Relaxed structures from a DFT study of the reaction O-SiH2I* + OH → O-SiH2(OH)* + I (ligand's substitution by a radical; following O-H* + SiH2I2 → O-SiH2I* + HI; the grafted Si is bonded to one O of the surface) on α-cristobalite SiO2(101) with 4.9 single silanols per nm²

They can include metastable forms and reference structures, such as a clean host or a free molecule. Learned potentials proposed many of the starting structures, and made any amorphous part.

A slab (H18O65Si33), relaxed in r2SCAN+rVV10 with the first 40 atoms held:
116
Lattice="12.8567 0 0 -2.0524 12.6918 0 0 0 27.5" pbc="T T F"
H 7.08 2.814 6
H 3.353 5.987 6
H -0.375 9.16 6
H 8.755 12.333 6
H 1.73 0.184 6.474
H 10.859 3.357 6.474
H 7.132 6.53 6.474
H 3.405 9.703 6.474
O 5.86 1.102 7.332
O 2.133 4.275 7.332
O 11.262 7.448 7.332
O 7.535 10.621 7.332
Si 6.589 2.542 7.355
Si 2.862 5.715 7.355
Si -0.866 8.888 7.355
Si 8.264 12.061 7.355
Si 2.254 0.295 7.843
O 9.267 0.518 7.773
Si 11.383 3.467 7.843
O 5.539 3.691 7.773
Si 7.656 6.64 7.843
O 1.812 6.864 7.773
Si 3.929 9.813 7.843
O 10.941 10.037 7.773
O 0 2.816 7.898
O 9.129 5.989 7.898
O 5.402 9.162 7.898
O 1.675 12.335 7.898
Si 5.232 0.017 8.345
O 2.383 1.84 8.29
Si 1.505 3.19 8.345
O 11.512 5.013 8.29
Si 10.634 6.363 8.345
O 7.785 8.186 8.29
Si 6.907 9.536 8.345
O 4.058 11.358 8.29
O 7.806 2.577 8.414
O 4.078 5.75 8.414
O 0.351 8.923 8.414
O 9.481 12.096 8.414
Si 9.109 1.722 8.848
Si 1.643 8.063 8.849
Si 10.78 11.239 8.848
O 10.408 2.679 8.862
Si 5.377 4.892 8.858
O 6.679 5.849 8.863
O 2.953 9.012 8.867
O -0.773 12.192 8.864
O 5.279 0.633 9.839
O 1.548 3.84 9.818
O 10.661 7.02 9.818
O 6.907 10.127 9.849
O 8.947 1.152 10.35
O 1.368 7.487 10.329
O 10.578 10.668 10.345
O 5.201 4.318 10.358
O 0.143 2.127 11.208
O 9.22 5.349 11.217
Si 4.644 0.358 11.294
Si 0.9 3.557 11.261
Si 10.02 6.753 11.267
Si 6.308 9.921 11.332
O 1.841 11.617 11.26
O 5.536 8.512 11.442
O 3.602 1.543 11.64
O -0.146 4.731 11.618
O 9.007 7.952 11.65
O 5.313 11.149 11.667
Si 1.942 7.617 11.835
Si 9.459 1.384 11.869
Si 5.686 4.507 11.896
O 3.408 6.958 11.872
Si -1.727 10.861 11.854
O -0.262 10.215 12.012
O 10.923 0.752 12.111
O 7.171 3.907 12.109
O 9.58 2.951 12.238
O 5.778 6.059 12.319
O 2.096 9.169 12.271
Si 1.276 10.554 12.348
O -1.6 12.418 12.255
O 5.795 0.385 12.436
Si 12.476 1.105 12.358
O 2.068 3.571 12.378
Si 8.71 4.307 12.356
O 11.193 6.752 12.378
Si 4.867 7.396 12.423
O 7.526 9.995 12.403
O 8.405 0.634 12.833
Si 3.377 2.699 12.754
O 4.662 3.673 12.834
Si -0.362 5.868 12.752
O 0.931 6.834 12.831
Si 8.832 9.112 12.76
O 10.113 10.085 12.842
Si 5.112 12.295 12.792
O -0.158 1.798 13.817
O 8.919 5.002 13.817
O 1.42 11.219 13.831
O 4.674 7.908 13.926
H 0.746 1.758 14.16
O 3.003 2.009 14.184
H 9.821 4.97 14.166
O -0.734 5.164 14.173
O 8.562 8.457 14.234
H -0.37 4.287 14.339
H 8.638 7.5 14.321
O 4.967 11.625 14.256
H 3.424 1.168 14.388
H 5.291 8.473 14.43
H 2.139 10.889 14.377
H 7.169 9.248 15.055
O 6.284 9.54 15.345
Si 5.921 11.131 15.498
H 7.164 11.932 15.524
H 5.105 11.278 16.715

A slab (H18O65Si33), relaxed in r2SCAN+rVV10 with the first 40 atoms held:
116
Lattice="12.8567 0 0 -2.0524 12.6918 0 0 0 27.5" pbc="T T F"
H 7.08 2.814 6
H 3.353 5.987 6
H -0.375 9.16 6
H 8.755 12.333 6
H 1.73 0.184 6.474
H 10.859 3.357 6.474
H 7.132 6.53 6.474
H 3.405 9.703 6.474
O 5.86 1.102 7.332
O 2.133 4.275 7.332
O 11.262 7.448 7.332
O 7.535 10.621 7.332
Si 6.589 2.542 7.355
Si 2.862 5.715 7.355
Si -0.866 8.888 7.355
Si 8.264 12.061 7.355
Si 2.254 0.295 7.843
O 9.267 0.518 7.773
Si 11.383 3.467 7.843
O 5.539 3.691 7.773
Si 7.656 6.64 7.843
O 1.812 6.864 7.773
Si 3.929 9.813 7.843
O 10.941 10.037 7.773
O 0 2.816 7.898
O 9.129 5.989 7.898
O 5.402 9.162 7.898
O 1.675 12.335 7.898
Si 5.232 0.017 8.345
O 2.383 1.84 8.29
Si 1.505 3.19 8.345
O 11.512 5.013 8.29
Si 10.634 6.363 8.345
O 7.785 8.186 8.29
Si 6.907 9.536 8.345
O 4.058 11.358 8.29
O 7.806 2.577 8.414
O 4.078 5.75 8.414
O 0.351 8.923 8.414
O 9.481 12.096 8.414
Si 9.109 1.721 8.849
Si 10.777 11.237 8.849
O 10.408 2.678 8.863
Si 5.378 4.891 8.852
O 6.679 5.849 8.863
Si 1.649 8.064 8.853
O 2.952 9.021 8.865
O -0.773 12.188 8.866
O 5.236 0.651 9.826
O 1.545 3.835 9.821
O 10.676 7.015 9.817
O 6.895 10.171 9.834
O 5.204 4.3 10.346
O 1.451 7.487 10.349
O 10.545 10.659 10.338
O 8.948 1.146 10.351
O 0.155 2.129 11.236
O 9.211 5.351 11.209
Si 4.617 0.43 11.296
Si 0.898 3.567 11.269
Si 10.007 6.76 11.255
O 5.489 8.537 11.325
Si 6.283 9.946 11.311
O 1.8 11.694 11.331
O 3.594 1.629 11.641
O -0.151 4.749 11.607
O 8.993 7.962 11.6
O 5.29 11.158 11.705
Si 9.463 1.382 11.869
Si 5.699 4.521 11.873
Si 1.946 7.664 11.882
Si 11.085 10.832 11.853
O -0.301 10.183 11.982
O 10.927 0.757 12.117
O 7.173 3.906 12.119
O 3.418 7.044 12.086
O 9.584 2.952 12.226
O 5.817 6.089 12.226
Si 8.716 4.306 12.348
O 2.056 9.222 12.296
O -1.622 12.389 12.255
O 5.824 0.497 12.365
Si 12.483 1.092 12.37
O 2.054 3.613 12.399
O 11.166 6.753 12.384
Si 4.95 7.443 12.399
O 7.484 9.965 12.393
Si 1.214 10.597 12.362
Si -0.377 5.881 12.743
O 8.413 0.638 12.843
Si 3.377 2.763 12.783
O 4.664 3.745 12.845
O 0.901 6.869 12.832
Si 8.782 9.077 12.758
O 10.071 10.053 12.844
Si 5.083 12.343 12.783
O -0.14 1.764 13.837
O 8.933 4.988 13.816
O 1.344 11.288 13.83
O 5.068 8.019 13.908
H 9.842 4.96 14.148
H 0.765 1.715 14.178
O 3.037 2.102 14.222
O -0.738 5.172 14.165
H 5.95 8.227 14.236
O 8.454 8.351 14.175
H -0.343 4.311 14.341
H 8.722 7.43 14.272
O 4.839 11.746 14.263
H 3.699 1.523 14.637
H 1.206 10.736 14.603
O 5.278 0.882 15.478
H 5.774 1.703 15.55
Si 4.096 12.175 15.644
H 3.129 11.136 16.034
H 5.132 12.381 16.678
